Relaxed structures from a DFT study of interstitial H in a stack of amorphous HfO2 between TiN(111) electrodes with 5.2 more O per nm²

They can include metastable forms and reference structures, such as a clean host or a free molecule. Learned potentials proposed many of the starting structures, and made any amorphous part.

A periodic cell (HHf53N45O118Ti60), relaxed in r2SCAN:
277
Lattice="10.79 0 0 0.415 10.782 0 -0.3295 0.1799 26.0816" pbc="T T T"
Ti 8.84 4.623 0.014
Ti 4.674 8.947 0.042
Ti 7.952 1.758 0.05
Ti 5.838 3.924 0.083
Ti 6.639 6.777 0.061
Ti 7.526 9.713 0.057
N 8.401 0.084 1.128
N 0.474 0.802 1.128
N 3.354 1.515 1.098
N 6.266 2.222 1.134
N 1.29 3.691 1.086
N 4.165 4.428 1.092
N 7.129 5.101 1.133
N 10.019 5.843 1.137
N 2.141 6.573 1.088
N 7.931 7.995 1.125
N 10.842 8.698 1.09
N 2.963 9.468 1.074
N 5.886 10.168 1.149
N 9.183 2.967 1.154
N 5.024 7.282 1.17
Ti 6.693 0.574 2.332
Ti 9.606 1.278 2.304
Ti 1.695 2 2.303
Ti 4.617 2.72 2.3
Ti 7.513 3.435 2.329
Ti 10.434 4.174 2.313
Ti 2.543 4.89 2.282
Ti 5.426 5.6 2.313
Ti 8.354 6.316 2.315
Ti 0.469 7.048 2.276
Ti 3.377 7.755 2.291
Ti 6.287 8.467 2.334
Ti 9.199 9.194 2.319
Ti 1.306 9.92 2.3
Ti 4.205 10.641 2.296
N 1.718 8.248 3.546
N 2.129 0.338 3.558
N 5.031 1.05 3.577
N 7.944 1.766 3.586
N 0.052 2.484 3.569
N 2.951 3.202 3.551
N 5.863 3.917 3.575
N 8.774 4.63 3.582
N 0.879 5.363 3.554
N 3.785 6.089 3.558
N 6.701 6.794 3.579
N 9.603 7.513 3.563
N 4.618 8.978 3.566
N 7.532 9.672 3.587
N 10.437 10.395 3.57
Ti 8.367 0.108 4.849
Ti 0.46 0.809 4.837
Ti 3.374 1.523 4.847
Ti 1.3 3.676 4.834
Ti 4.203 4.399 4.794
Ti 7.129 5.136 4.834
Ti 10.001 5.833 4.827
Ti 2.123 6.564 4.789
Ti 5.033 7.301 4.831
Ti 7.948 7.99 4.837
Ti 10.858 8.721 4.835
Ti 2.97 9.448 4.829
Ti 5.866 10.168 4.849
Ti 6.268 2.241 4.851
Ti 9.187 2.94 4.859
N 2.52 4.873 5.946
N 6.71 0.571 6.025
N 9.589 1.29 6.046
N 1.714 2.024 6.038
N 4.616 2.709 6.016
N 5.466 5.627 5.984
N 8.346 6.294 6.012
N 0.458 7.052 5.988
N 3.39 7.779 5.995
N 9.208 9.204 6.001
N 1.271 9.899 6.045
N 4.218 10.652 6.048
N 7.527 3.442 6.051
N 10.437 4.156 6.055
N 6.295 8.478 6.058
Ti 3.754 6.037 7.025
Ti 2.121 0.319 7.105
Ti 3.002 3.276 7.13
Ti 5.805 3.947 7.127
Ti 0.907 5.416 7.117
Ti 9.565 7.499 7.062
Ti 1.763 8.199 7.115
Ti 7.563 9.678 7.133
Ti 5.107 1.039 7.186
Ti 7.915 1.772 7.205
Ti 0.041 2.463 7.169
Ti 8.777 4.669 7.211
Ti 6.722 6.763 7.195
Ti 4.621 8.991 7.187
Ti 10.371 10.425 7.185
O 1.326 3.71 8.303
O 5.009 7.264 8.321
O 3.36 1.53 8.367
O 6.282 2.408 8.412
O 4.172 4.53 8.409
O 7.085 5.035 8.434
O 10.03 5.924 8.431
O 2.851 9.445 8.401
O 6.032 10.049 8.428
O 9.154 2.853 8.5
O 10.906 8.719 8.475
O 2.214 6.325 8.596
O 8.108 8.108 8.591
O 0.348 0.753 8.673
O 8.826 10.841 8.863
Hf 3.974 6.362 9.74
Hf 9.957 7.47 9.839
Hf 1.458 9.951 9.811
Hf 6.744 3.753 10.011
Hf 9.492 1.559 10.071
Hf 1.229 4.52 10.096
Hf 7.253 9.485 10.078
Hf 3.624 1.364 10.254
O 10.706 3.153 10.624
O 5.206 0.076 10.84
O 7.659 2.07 10.768
O 5.325 5.189 10.769
O 5.073 2.638 10.863
O 0.27 6.138 10.882
O 3.236 7.816 10.936
O 3.1 10.505 10.867
O 5.956 8.171 10.967
O 0.601 8.609 11.022
O 2.442 2.875 11.087
O 8.076 5.123 11.183
O 8.652 8.159 11.169
O 2.711 5.396 11.343
O 0.176 0.561 11.423
Hf 4.526 9.246 11.894
O 7.914 10.4 11.924
Hf 1.612 7.134 12.118
Hf 6.28 1.341 12.185
Hf 4.086 3.967 12.181
Hf 6.558 6.032 12.261
Hf 0.781 2.63 12.536
O 9.434 2.412 12.644
Hf 9.032 4.429 12.903
O 0.294 4.503 12.904
O 2.568 8.95 12.984
Hf 8.823 8.917 13.073
O 2.284 1.105 13.151
Hf 1.257 10.489 13.319
O 5.066 5.226 13.431
O 10.665 7.825 13.409
O 5.361 10.585 13.354
O 4.776 2.438 13.49
O 7.494 7.4 13.514
O 4.895 7.961 13.518
O 2.649 3.788 13.797
O 10.042 10.445 13.773
O 2.116 6.632 14.139
O 7.009 1.455 14.156
Hf 6.321 3.711 14.408
Hf 9.128 1.509 14.511
O 0.35 1.681 14.451
O 8.453 3.469 14.677
O 9.409 5.703 14.673
Hf 3.092 2.023 14.797
Hf 3.344 8.278 14.826
O 7.784 9.553 14.909
Hf 6.149 10.881 15.128
Hf 0.136 6.842 15.22
Hf 6.32 7.484 15.173
O 2.046 9.904 15.197
Hf 3.072 5.064 15.464
O 6.706 5.543 15.609
O 4.663 3.865 15.704
O 4.327 6.715 15.7
O 5.161 9.143 15.796
H 0.807 4.115 15.979
O 4.248 1.029 16.102
O 1.04 5.049 16.12
O 10.306 8.628 16.073
Hf 8.56 4.721 16.332
O 2.288 2.845 16.41
O 8.755 1.073 16.498
O 1.843 7.457 16.526
O 7.027 3.252 16.712
Hf 8.765 9.755 16.858
O 7.315 8.119 16.96
Hf 1.276 9.434 17.017
O 9.807 6.232 17.192
O 9.935 3.489 17.315
O 6.919 10.766 17.299
O 3.462 5.144 17.518
Hf 5.533 4.704 17.553
O 1.628 0.503 17.678
O 3.398 9.044 17.691
O 7.448 5.385 17.947
Hf 5.476 9.232 17.949
O 10.501 10.411 17.885
Hf 10.611 1.653 18.056
Hf 3.173 1.944 18.149
Hf 7.179 1.862 18.226
Hf 3.099 7.017 18.188
O 5.197 2.794 18.291
O 5.172 7.112 18.253
Hf 0.119 5.014 18.512
Hf 8.335 7.038 18.544
O 8.787 9.052 18.869
O 1.127 2.858 19.043
O 1.232 8.755 19.042
O 4.597 10.868 18.964
O 9.029 1.585 19.32
O 1.662 6.014 19.331
Hf 2.716 10.198 19.541
O 7.297 3.379 19.747
O 5.197 5.058 19.754
O 6.297 1.108 19.918
O 6.016 8.866 19.89
O 3.451 2.786 20.026
Hf 10.392 9.64 20.002
O 0.528 0.419 20.102
O 9.952 4.399 20.11
O 3.469 7.844 20.11
O 7.609 6.666 20.319
Hf 5.383 3.066 20.479
Hf 5.38 6.898 20.54
Hf 1.797 1.986 20.907
Hf 8.854 2.961 20.973
Hf 5.601 10.601 21.003
O 10.705 7.892 21.076
Hf 9.458 6.193 21.189
Hf 1.894 6.881 21.208
O 3.256 10.821 21.469
O 4.922 1.588 22.016
O -0.071 2.552 21.953
O 3.595 6.095 21.957
O 10.047 10.247 22.031
O 8.477 4.64 22.221
O 0.582 5.596 22.163
O 7.29 10.183 22.206
O 7.687 2.055 22.41
O 2.482 3.377 22.422
O 5.573 4.057 22.417
O 6.224 6.781 22.424
O 5.026 9.074 22.426
O 1.793 8.49 22.463
O 8.841 7.569 22.657
Hf 7.036 8.461 23.202
Hf 10.622 8.554 23.239
Hf 8.39 0.402 23.307
Hf 3.326 9.505 23.325
Hf 0.672 3.807 23.377
Hf 3.743 4.689 23.359
Hf 7.054 5.248 23.468
Hf 5.878 2.254 23.603
O 8.867 9.392 24.497
O 2.157 5.018 24.639
O 0.893 9.938 24.618
O 6.57 0.661 24.687
O 4.277 2.99 24.715
O 5.141 5.633 24.703
O 9.265 1.426 24.821
O 1.282 2.326 24.762
O 7.112 3.601 24.757
O 10.095 4.331 24.802
O 7.895 6.488 24.826
O 0.114 7.262 24.784
O 3.177 8.045 24.772
O 3.858 10.8 24.77
O 6.048 8.641 24.917
Ti 1.747 0.57 25.984
Ti 4.682 1.209 26.045
Ti 0.531 5.596 26.041
Ti 3.48 6.351 26.039
Ti 1.404 8.436 26.042
Ti 10.486 2.63 26.071
Ti 2.614 3.344 26.066
Ti 9.246 7.638 26.07
Ti 10.194 10.565 26.064

A periodic cell (HHf53N45O118Ti60, net moment 1 μB), relaxed in r2SCAN:
277
Lattice="10.79 0 0 0.415 10.782 0 -0.3295 0.1799 26.0816" pbc="T T T"
Ti 8.027 1.726 0.03
Ti 8.901 4.595 0.001
Ti 6.705 6.741 0.045
Ti 4.733 8.91 0.044
Ti 7.604 9.693 0.03
Ti 5.903 3.894 0.065
N 8.463 0.054 1.12
N 0.535 0.758 1.114
N 3.416 1.472 1.099
N 6.337 2.187 1.11
N 9.25 2.934 1.136
N 1.354 3.652 1.079
N 4.227 4.385 1.075
N 7.191 5.066 1.122
N 10.085 5.803 1.128
N 2.204 6.533 1.081
N 7.995 7.965 1.109
N 10.905 8.665 1.074
N 3.024 9.428 1.074
N 5.952 10.135 1.137
N 5.09 7.244 1.16
Ti 6.763 0.535 2.311
Ti 9.671 1.239 2.288
Ti 1.768 1.958 2.292
Ti 4.683 2.68 2.285
Ti 7.582 3.395 2.309
Ti 10.497 4.136 2.306
Ti 2.604 4.85 2.27
Ti 5.491 5.564 2.301
Ti 8.422 6.274 2.3
Ti 0.533 7.009 2.268
Ti 3.44 7.709 2.289
Ti 6.353 8.433 2.314
Ti 9.265 9.16 2.306
Ti 1.37 9.883 2.293
Ti 4.268 10.602 2.289
N 2.192 0.288 3.55
N 3.013 3.159 3.539
N 1.783 8.197 3.543
N 5.096 1.005 3.555
N 8.019 1.723 3.567
N 0.129 2.441 3.56
N 5.928 3.874 3.55
N 8.85 4.588 3.565
N 0.951 5.319 3.551
N 3.847 6.044 3.552
N 6.765 6.754 3.56
N 9.67 7.468 3.554
N 4.676 8.93 3.56
N 7.599 9.631 3.568
N 10.504 10.348 3.557
Ti 8.434 0.056 4.832
Ti 0.529 0.758 4.821
Ti 3.434 1.47 4.828
Ti 6.338 2.183 4.802
Ti 9.272 2.894 4.839
Ti 1.37 3.632 4.848
Ti 4.257 4.351 4.77
Ti 7.207 5.081 4.805
Ti 10.082 5.784 4.823
Ti 2.197 6.505 4.797
Ti 5.099 7.255 4.821
Ti 8.013 7.946 4.807
Ti 10.921 8.66 4.822
Ti 3.015 9.398 4.824
Ti 5.928 10.116 4.826
N 5.534 5.579 5.946
N 6.784 0.516 6.012
N 9.667 1.234 6.037
N 1.78 1.965 6.047
N 4.666 2.645 5.97
N 7.622 3.387 6.003
N 2.595 4.83 5.961
N 8.416 6.249 6
N 0.537 6.996 5.994
N 3.453 7.702 6.021
N 6.352 8.438 6.02
N 9.272 9.151 5.994
N 1.336 9.85 6.019
N 4.276 10.602 6.031
N 10.516 4.105 6.058
Ti 5.877 3.88 7.009
Ti 2.184 0.247 7.114
Ti 3.077 3.225 7.133
Ti 0.973 5.36 7.129
Ti 3.864 5.928 7.08
Ti 9.642 7.448 7.066
Ti 1.822 8.167 7.128
Ti 7.588 9.586 7.099
Ti 10.515 10.346 7.14
Ti 5.175 0.991 7.154
Ti 7.98 1.773 7.157
Ti 0.102 2.405 7.19
Ti 8.871 4.615 7.194
Ti 6.769 6.745 7.151
Ti 4.683 8.944 7.163
O 3.442 1.489 8.327
O 7.124 5.026 8.285
O 5.057 7.197 8.299
O 6.342 2.345 8.369
O 1.378 3.679 8.369
O 4.404 4.342 8.376
O 2.884 9.419 8.398
O 6.084 10.041 8.4
O 9.26 2.697 8.489
O 10.101 5.9 8.47
O 10.934 8.639 8.492
O 2.346 6.314 8.605
O 8.12 8.091 8.567
O 0.382 0.631 8.651
O 8.757 10.756 9.509
Hf 6.453 3.886 9.801
Hf 3.94 6.793 9.887
Hf 9.789 7.491 9.876
Hf 1.464 9.873 9.919
Hf 1.165 4.594 10.128
Hf 7.183 9.589 10.143
Hf 3.637 1.504 10.23
Hf 9.455 1.54 10.229
O 5.213 0.235 10.825
O 7.653 2.454 10.822
O 10.524 3.359 10.799
O 5.182 5.384 10.751
O 2.772 8.147 10.792
O 5.511 8.243 10.828
O 3.101 10.693 10.844
O 7.841 5.147 10.894
O 5.019 2.812 10.961
O 0.136 6.176 10.966
O 2.381 2.992 11.053
O 0.229 8.72 11.073
O 8.321 8.04 11.215
O 0.253 0.572 11.349
O 2.625 5.615 11.365
Hf 4.373 9.454 11.976
Hf 6.618 6.193 12.138
O 7.777 10.416 12.063
Hf 3.949 4.173 12.195
Hf 1.367 7.3 12.173
Hf 6.272 1.466 12.283
Hf 8.604 3.916 12.339
O 9.348 1.974 12.559
Hf 0.756 2.551 12.564
O 2.434 9.077 12.987
Hf 8.727 8.944 13.146
O 10.561 4.369 13.17
O 2.284 1.214 13.272
O 5.17 5.31 13.317
O 4.768 2.607 13.435
O 5.269 10.729 13.358
O 7.358 7.446 13.548
O 10.532 7.828 13.454
O 4.757 8.076 13.485
Hf 1.133 10.664 13.475
O 2.518 3.917 13.754
O 9.938 10.445 13.931
H 10.438 4.484 14.122
O 1.978 6.673 14.123
O 6.898 1.46 14.305
Hf 6.327 3.804 14.391
Hf 9.039 1.598 14.604
O 0.236 1.75 14.598
O 8.457 3.562 14.579
Hf 3.175 2.193 14.834
Hf 3.231 8.29 14.815
O 7.677 9.519 14.942
O 9.217 5.983 15.044
Hf 6.198 7.459 15.194
O 1.991 9.925 15.246
Hf 6.061 10.852 15.179
Hf 0.069 6.895 15.331
Hf 2.83 5.104 15.54
O 4.534 3.907 15.633
O 6.614 5.539 15.619
O 4.235 6.683 15.619
O 5.042 9.129 15.817
O 4.168 1.04 16.137
O 0.913 5.175 16.217
O 10.238 8.621 16.185
Hf 8.52 4.747 16.432
O 2.295 2.923 16.458
O 1.869 7.536 16.524
O 8.675 1.061 16.595
O 6.959 3.264 16.66
Hf 8.67 9.758 16.882
O 7.192 8.127 17.004
Hf 1.232 9.455 17.049
O 9.881 3.386 17.276
O 6.815 10.792 17.279
Hf 5.43 4.74 17.498
O 3.336 5.187 17.559
O 9.774 6.123 17.586
O 1.567 0.502 17.695
O 3.355 9.08 17.777
O 7.313 5.419 17.946
O 10.426 10.361 17.944
Hf 5.417 9.211 17.974
Hf 10.513 1.574 18.052
Hf 3.143 1.89 18.133
Hf 7.138 1.887 18.191
O 5.139 2.812 18.256
Hf 0.401 4.744 18.252
Hf 2.989 7.067 18.266
O 5.062 7.107 18.26
Hf 8.232 7.088 18.613
O 8.583 9.158 18.858
O 1.055 2.834 19.024
O 1.199 8.675 19.008
O 4.554 10.861 19.018
O 8.984 1.66 19.331
O 1.583 5.991 19.398
Hf 2.65 10.149 19.591
O 7.237 3.415 19.719
O 5.094 5.04 19.736
O 6.262 1.13 19.881
O 9.877 4.655 19.895
O 5.966 8.838 19.915
O 3.387 2.748 20.005
Hf 10.287 9.44 19.967
O 0.486 0.339 20.118
O 3.419 7.848 20.184
O 7.466 6.58 20.341
Hf 5.33 3.077 20.428
Hf 5.354 6.846 20.564
Hf 1.758 1.925 20.907
Hf 8.872 3.139 20.853
Hf 5.589 10.615 20.961
Hf 9.466 6.33 21.168
O 0.072 7.836 21.202
Hf 1.921 6.79 21.28
O 3.225 10.831 21.514
O -0.096 2.604 21.871
O 4.93 1.603 21.997
O 3.662 6.029 21.984
O 10.083 10.188 22.012
O 8.504 4.714 22.182
O 0.605 5.512 22.197
O 7.322 10.239 22.178
O 7.769 2.091 22.354
O 2.503 3.318 22.434
O 5.621 4.052 22.394
O 6.208 6.82 22.477
O 5.062 9.137 22.453
O 8.842 7.638 22.629
O 1.881 8.41 22.564
Hf 8.468 0.42 23.216
Hf 7.04 8.517 23.172
Hf 0.683 3.785 23.335
Hf 10.7 8.564 23.255
Hf 3.353 9.525 23.328
Hf 3.778 4.614 23.367
Hf 7.083 5.271 23.437
Hf 5.972 2.247 23.524
O 8.902 9.435 24.496
O 0.975 9.928 24.623
O 6.603 0.687 24.671
O 4.378 2.925 24.696
O 7.165 3.601 24.73
O 2.213 4.979 24.651
O 5.18 5.598 24.709
O 9.323 1.392 24.795
O 1.335 2.285 24.759
O 10.156 4.29 24.81
O 7.973 6.444 24.824
O 0.156 7.238 24.781
O 3.245 8.031 24.796
O 3.917 10.778 24.8
O 6.107 8.621 24.922
Ti 1.807 0.542 25.98
Ti 0.594 5.562 26.03
Ti 3.546 6.322 26.029
Ti 1.477 8.393 26.037
Ti 10.232 10.536 26.046
Ti 4.731 1.175 26.056
Ti -0.235 2.591 26.062
Ti 2.668 3.294 26.05
Ti 9.306 7.593 26.062

A periodic cell (HHf53N45O118Ti60), relaxed in r2SCAN:
277
Lattice="10.79 0 0 0.415 10.782 0 -0.3295 0.1799 26.0816" pbc="T T T"
Ti 7.997 1.763 0.04
Ti 8.862 4.629 0.001
Ti 6.67 6.773 0.048
Ti 7.563 9.73 0.035
Ti 5.87 3.933 0.068
Ti 4.699 8.951 0.05
N 8.423 0.09 1.129
N 0.498 0.797 1.115
N 3.38 1.51 1.104
N 6.3 2.225 1.116
N 9.212 2.973 1.143
N 1.317 3.69 1.083
N 4.195 4.418 1.086
N 7.156 5.102 1.128
N 10.047 5.842 1.122
N 2.169 6.571 1.083
N 7.957 8.001 1.115
N 10.867 8.703 1.081
N 2.989 9.465 1.083
N 5.056 7.281 1.164
N 5.917 10.17 1.153
Ti 6.722 0.577 2.329
Ti 9.634 1.28 2.295
Ti 1.735 1.997 2.295
Ti 4.646 2.719 2.3
Ti 7.542 3.439 2.327
Ti 10.458 4.173 2.306
Ti 2.573 4.889 2.277
Ti 5.458 5.599 2.311
Ti 8.382 6.313 2.309
Ti 0.494 7.047 2.268
Ti 3.405 7.75 2.293
Ti 6.316 8.474 2.33
Ti 9.225 9.196 2.312
Ti 1.332 9.92 2.299
Ti 4.233 10.643 2.3
N 2.982 3.198 3.55
N 1.744 8.242 3.544
N 2.157 0.333 3.561
N 5.062 1.047 3.58
N 7.971 1.767 3.583
N 0.081 2.483 3.562
N 5.892 3.913 3.575
N 8.801 4.63 3.577
N 0.907 5.359 3.55
N 3.814 6.081 3.558
N 6.727 6.792 3.577
N 9.626 7.514 3.556
N 4.648 8.97 3.571
N 7.559 9.671 3.586
N 10.463 10.393 3.565
Ti 8.392 0.102 4.843
Ti 0.488 0.806 4.828
Ti 1.332 3.667 4.828
Ti 4.232 4.389 4.797
Ti 7.156 5.132 4.837
Ti 10.027 5.833 4.823
Ti 2.15 6.558 4.784
Ti 5.06 7.291 4.838
Ti 7.968 7.985 4.839
Ti 10.882 8.713 4.825
Ti 2.999 9.439 4.832
Ti 3.403 1.513 4.852
Ti 6.296 2.237 4.857
Ti 9.212 2.939 4.851
Ti 5.895 10.161 4.857
N 6.734 0.565 6.033
N 9.614 1.29 6.033
N 1.745 2.015 6.032
N 4.649 2.703 6.027
N 10.46 4.155 6.05
N 2.552 4.86 5.951
N 5.492 5.615 5.997
N 8.369 6.292 6.015
N 0.48 7.046 5.978
N 3.416 7.77 5.995
N 9.23 9.201 5.999
N 1.307 9.889 6.037
N 7.554 3.441 6.052
N 6.321 8.468 6.068
N 4.249 10.641 6.06
Ti 3.775 6.029 7.037
Ti 2.146 0.319 7.113
Ti 3.034 3.253 7.143
Ti 5.843 3.936 7.15
Ti 0.931 5.414 7.108
Ti 9.59 7.495 7.059
Ti 1.787 8.176 7.108
Ti 7.593 9.679 7.148
Ti 5.131 1.036 7.207
Ti 7.947 1.761 7.205
Ti 0.076 2.45 7.153
Ti 8.793 4.665 7.218
Ti 6.745 6.752 7.21
Ti 4.647 8.971 7.194
Ti 10.404 10.427 7.163
O 1.344 3.703 8.275
O 5.015 7.239 8.329
O 3.392 1.502 8.41
O 6.324 2.392 8.419
O 4.202 4.514 8.394
O 10.047 5.93 8.407
O 2.859 9.418 8.371
O 6.06 10.036 8.431
O 9.193 2.866 8.463
O 7.114 5.007 8.462
O 10.905 8.701 8.462
O 0.407 0.743 8.609
O 2.261 6.309 8.59
O 8.113 8.103 8.59
O 8.475 0.124 8.714
Hf 4.012 6.343 9.801
Hf 1.428 9.9 9.778
Hf 9.956 7.461 9.864
Hf 9.512 1.559 10.033
Hf 6.764 3.712 10.076
Hf 1.253 4.508 10.071
Hf 7.179 9.389 10.141
Hf 3.577 1.299 10.321
O 10.705 3.148 10.614
O 7.71 2.027 10.816
O 5.332 5.117 10.794
O 0.289 6.12 10.823
O 3.07 10.381 10.827
O 5.078 2.541 10.891
O 5.89 8.09 10.939
O 5.59 10.779 10.868
O 2.435 2.885 11.018
O 3.211 7.745 10.973
O 0.595 8.577 11.03
O 8.64 8.131 11.182
O 0.103 0.487 11.3
O 8.07 5.046 11.262
O 2.724 5.339 11.344
Hf 4.485 9.179 11.934
O 7.887 10.332 11.922
Hf 6.28 1.274 12.237
Hf 4.093 3.864 12.235
Hf 1.57 7.05 12.174
Hf 6.531 5.932 12.349
Hf 0.823 2.742 12.531
O 9.524 2.454 12.786
O 2.327 1.067 12.894
O 0.298 4.622 12.861
Hf 9.035 4.43 13.037
O 2.519 8.883 13.003
Hf 8.822 8.902 13.132
Hf 1.27 10.497 13.187
O 10.639 7.788 13.422
O 5.354 10.52 13.358
O 5.022 5.142 13.467
O 7.492 7.353 13.506
O 4.871 7.878 13.523
O 4.743 2.341 13.588
O 2.579 3.651 13.781
O 10.057 10.494 13.789
O 7.067 1.399 14.178
O 2.088 6.55 14.154
O 0.554 1.687 14.306
Hf 6.278 3.641 14.513
Hf 9.283 1.522 14.697
Hf 2.85 1.822 14.796
O 8.434 3.432 14.764
O 9.38 5.694 14.769
Hf 3.31 8.26 14.87
O 7.706 9.493 14.907
Hf 5.68 0.13 15.146
O 2.18 10.099 15.118
Hf 6.285 7.487 15.169
Hf 0.125 6.831 15.307
Hf 2.925 4.952 15.504
O 6.692 5.562 15.587
O 4.643 3.928 15.781
O 4.241 6.681 15.767
O 5.106 9.134 15.775
H -0.113 0.735 16.129
O 4.14 1.01 16.097
O 10.2 8.634 16.066
O 1.041 5.223 16.275
O 2.267 2.853 16.402
Hf 8.515 4.731 16.424
O 1.828 7.693 16.399
O 8.462 1.062 16.601
O 6.953 3.29 16.735
Hf 1.181 9.611 16.878
Hf 8.643 9.747 16.879
O 7.211 8.11 17
O 9.928 3.383 17.18
O 6.758 10.747 17.281
O 9.779 6.153 17.388
Hf 5.427 4.775 17.555
O 3.306 5.144 17.59
O 1.616 0.491 17.738
O 3.383 9.088 17.685
Hf 10.522 1.562 17.95
O 7.342 5.417 17.961
Hf 5.409 9.217 17.951
O 10.371 10.36 17.961
Hf 3.145 1.917 18.148
Hf 7.112 1.856 18.194
Hf 0.438 4.728 18.222
Hf 2.957 7.087 18.157
O 5.122 2.806 18.293
O 5.047 7.089 18.294
Hf 8.263 7.075 18.586
O 1.182 8.715 18.852
O 8.56 9.139 18.865
O 1.068 2.835 18.974
O 4.54 10.87 19.007
O 8.981 1.701 19.27
O 1.552 6.035 19.349
Hf 2.637 10.127 19.524
O 7.214 3.416 19.734
O 9.851 4.673 19.824
O 5.098 5.039 19.772
O 6.257 1.114 19.908
O 5.935 8.856 19.912
Hf 10.299 9.452 19.908
O 3.367 2.757 20.034
O 0.49 0.308 20.127
O 3.365 7.875 20.117
O 7.475 6.623 20.324
Hf 5.316 3.072 20.439
Hf 5.34 6.872 20.536
Hf 8.866 3.141 20.803
Hf 1.749 1.894 20.9
Hf 5.552 10.614 20.958
Hf 9.475 6.341 21.14
Hf 1.919 6.805 21.235
O 0.087 7.86 21.157
O 3.232 10.817 21.494
O -0.108 2.613 21.853
O 4.913 1.608 22.014
O 3.653 6.061 21.969
O 10.069 10.2 22.009
O 8.513 4.727 22.157
O 0.592 5.524 22.161
O 7.294 10.246 22.213
O 7.755 2.106 22.352
O 2.482 3.339 22.447
O 5.605 4.067 22.414
O 6.213 6.822 22.462
O 5.048 9.119 22.454
O 8.857 7.653 22.612
O 1.878 8.403 22.567
Hf 8.451 0.427 23.198
Hf 7.037 8.511 23.185
Hf 10.699 8.58 23.229
Hf 0.658 3.801 23.309
Hf 3.345 9.536 23.314
Hf 3.757 4.649 23.36
Hf 7.09 5.276 23.406
Hf 5.955 2.265 23.524
O 8.864 9.456 24.504
O 0.936 9.953 24.622
O 6.551 0.726 24.706
O 4.362 2.954 24.703
O 7.143 3.633 24.739
O 2.194 5.012 24.653
O 5.147 5.63 24.716
O 9.277 1.415 24.802
O 1.301 2.317 24.768
O 10.136 4.324 24.805
O 7.927 6.483 24.811
O 0.124 7.275 24.787
O 3.211 8.063 24.815
O 3.882 10.801 24.798
O 6.075 8.653 24.927
Ti 1.775 0.567 25.983
Ti 0.565 5.593 26.029
Ti 3.512 6.349 26.035
Ti 1.439 8.433 26.04
Ti 10.194 10.569 26.047
Ti 4.694 1.201 26.069
Ti 10.517 2.631 26.06
Ti 2.632 3.334 26.055
Ti 9.271 7.642 26.06
